Relaxed structures: Rb2Po3

In Rb2Po3, one Rb atom in 12 (site 2 of 2) was replaced by Cs or Ba. All runs used one cell of 30 atoms, in which the atoms and the lattice relaxed.

Rb2Po3 (Cc), relaxed in r2SCAN:
{"group": "Cc", "cell": {"a": 8.749, "b": 11.912, "c": 8.553, "beta": 90.09}, "sites": [["Po", "4a", 0.2413, 0.1594, 0.3511], ["Po", "4a", 0.2595, 0.3402, 0.8535], ["Po", "4a", 0.4998, 0.2269, 0.1298], ["Rb", "4a", 0.4996, 0.0901, 0.708], ["Rb", "4a", 0.4998, 0.4102, 0.4969]]}

Cs substituting for Rb (site 2 of 2) in Rb2Po3 (Cc), 1 in 12, relaxed in r2SCAN:
30
Lattice="4.3827 -5.9936 8.5825 4.3837 6.0033 8.5887 -8.7371 0.0037 8.5707" pbc="T T T"
Rb 0.006 1.075 4.273
Po 2.254 -4.133 7.318
Po -2.089 1.922 7.315
Po 2.097 1.98 7.33
Rb 0.03 -1.079 8.525
Rb 4.369 4.93 8.562
Po 4.383 -2.752 9.728
Po 0.016 3.298 9.707
Rb -4.345 1.086 10.379
Rb 4.376 1.074 10.358
Po -2.048 -1.928 11.543
Po -6.667 -1.936 11.562
Po 2.098 -1.928 11.611
Po -2.262 4.106 11.613
Po 2.288 4.083 11.605
Rb 0.012 1.093 12.837
Po 0.015 -3.283 14.009
Po 4.388 2.698 14.003
Po -4.353 2.789 13.991
Cs -4.347 -1.068 14.645
Rb 4.372 -1.074 14.65
Rb 0.035 4.933 14.654
Po -2.233 -4.12 15.934
Po 2.111 1.926 15.897
Po -2.078 1.982 15.879
Rb 0.018 -1.065 17.129
Po 0.026 3.306 18.276
Rb 4.397 1.079 18.951
Po -2.089 -1.896 20.161
Rb 0.03 1.098 21.43

Cs substituting for Rb (site 2 of 2) in Rb2Po3 (Cc), 1 in 12, relaxed in PBEsol:
30
Lattice="4.2962 -5.8693 8.4097 4.2974 5.8822 8.4181 -8.6069 0.0051 8.4207" pbc="T T T"
Rb -0.002 1.052 4.219
Po 2.206 -4.041 7.201
Po -2.08 1.882 7.209
Po 2.059 1.937 7.211
Rb 0.015 -1.052 8.393
Rb 4.287 4.828 8.414
Po 4.288 -2.833 9.433
Po -0.01 3.098 9.434
Rb -4.292 1.045 10.192
Rb 4.289 1.031 10.159
Po -6.569 -1.901 11.374
Po -2.039 -1.878 11.358
Po 2.057 -1.897 11.411
Po -2.233 4.016 11.425
Po 2.228 4.004 11.409
Rb -0.001 1.07 12.623
Po -0.014 -3.072 13.644
Po 4.29 2.786 13.635
Po -4.314 2.853 13.638
Cs -4.302 -1.018 14.379
Rb 4.281 -1.026 14.369
Rb 0.01 4.856 14.382
Po -2.073 1.929 15.609
Po 2.064 1.898 15.621
Po -2.217 -4.013 15.652
Rb -0.008 -1.036 16.833
Po -0.011 3.11 17.843
Rb 4.297 1.041 18.588
Po -2.095 -1.852 19.81
Rb -0.007 1.079 21.047

Ba substituting for Rb (site 2 of 2) in Rb2Po3 (Cc), 1 in 12, relaxed in r2SCAN:
30
Lattice="4.3955 -5.8145 8.5531 4.3938 5.7674 8.521 -8.9023 -0.0218 8.5947" pbc="T T T"
Rb -0.045 1.006 4.272
Po 2.264 -3.83 7.244
Po 2.174 1.741 7.261
Po -2.205 1.853 7.282
Rb -0.1 -1.012 8.647
Po 4.391 -2.752 9.578
Po -0.094 3.028 9.618
Rb -4.533 1.003 10.241
Rb 4.407 1.016 10.379
Po 2.192 3.917 11.543
Po 2.133 -1.888 11.609
Po -2.309 3.821 11.574
Po -6.675 -1.897 11.741
Po -2.328 -1.844 11.695
Rb 0.001 0.98 12.883
Po -0.001 -3.048 13.847
Po 4.353 2.809 13.817
Po -4.537 2.548 13.855
Rb 4.401 -1.045 14.614
Rb -0.086 4.727 14.6
Ba -4.522 -1.116 14.661
Po -2.392 -3.824 15.802
Po -2.296 1.692 15.848
Po 2.135 1.878 15.919
Rb -0.028 -1.049 17.127
Rb -4.463 4.731 17.135
Po -0.018 2.963 18.127
Rb 4.367 1.005 18.889
Po -2.25 -1.949 20.156
Rb -0.094 0.864 21.337

Ba substituting for Rb (site 2 of 2) in Rb2Po3 (Cc), 1 in 12, relaxed in PBEsol:
30
Lattice="4.3067 -5.7266 8.4259 4.3022 5.6697 8.3885 -8.7542 -0.0235 8.4818" pbc="T T T"
Rb -0.033 1.008 4.233
Po 2.202 -3.779 7.148
Po 2.145 1.726 7.203
Po -2.187 1.794 7.183
Rb -0.112 -1.011 8.556
Po 4.298 -2.788 9.37
Po -0.082 2.844 9.368
Rb -4.465 0.974 10.091
Rb 4.315 0.994 10.234
Po -2.269 3.72 11.427
Po 2.12 3.867 11.388
Po 2.107 -1.86 11.455
Po -6.547 -1.865 11.606
Po -2.343 -1.805 11.587
Rb -0.027 0.966 12.702
Po -0.038 -2.907 13.574
Po -4.449 2.599 13.578
Po 4.227 2.857 13.552
Rb 4.315 -1.031 14.406
Rb -0.115 4.651 14.378
Ba -4.473 -1.089 14.487
Po -2.353 -3.758 15.594
Po -2.275 1.648 15.67
Po 2.078 1.834 15.676
Rb -0.035 -1.063 16.903
Rb -4.408 4.645 16.902
Po -0.084 2.817 17.798
Rb 4.253 0.955 18.601
Po -2.244 -1.911 19.895
Rb -0.096 0.84 21.048
